Relaxed crystal structures

LaEu2 (R-3m), relaxed in r2SCAN+rVV10:
{"group": "R-3m", "cell": {"a": 3.838, "c": 27.886}, "sites": [["La", "3a", 0, 0, 0], ["Eu", "6c", 0, 0, 0.2229]]}

KEuSi (Cmcm), relaxed in r2SCAN+rVV10:
{"group": "Cmcm", "cell": {"a": 4.512, "b": 25.52, "c": 3.959}, "sites": [["Eu", "4c", 0, 0.4398, 0.25], ["K", "4c", 0, 0.1785, 0.25], ["Si", "4c", 0, 0.0283, 0.25]]}

KLa3Eu2 (P-3m1), relaxed in r2SCAN+rVV10:
{"group": "P-3m1", "cell": {"a": 3.858, "c": 19.521}, "sites": [["K", "1a", 0, 0, 0], ["Eu", "2d", "1/3", "2/3", 0.1887], ["La", "2d", "2/3", "1/3", 0.3439], ["La", "1b", 0, 0, 0.5]]}

CsLa3Eu2 (P-3m1), relaxed in r2SCAN+rVV10:
{"group": "P-3m1", "cell": {"a": 3.884, "c": 19.911}, "sites": [["Cs", "1a", 0, 0, 0], ["Eu", "2d", "1/3", "2/3", 0.1951], ["La", "2d", "2/3", "1/3", 0.3473], ["La", "1b", 0, 0, 0.5]]}

KCa2La5Eu4 (P-3m1), relaxed in r2SCAN+rVV10:
{"group": "P-3m1", "cell": {"a": 3.84, "c": 38.581}, "sites": [["K", "1a", 0, 0, 0], ["Ca", "2d", "1/3", "2/3", 0.0975], ["Eu", "2d", "2/3", "1/3", 0.1821], ["Eu", "2c", 0, 0, 0.2631], ["La", "2d", "1/3", "2/3", 0.343], ["La", "2d", "2/3", "1/3", 0.4214], ["La", "1b", 0, 0, 0.5]]}
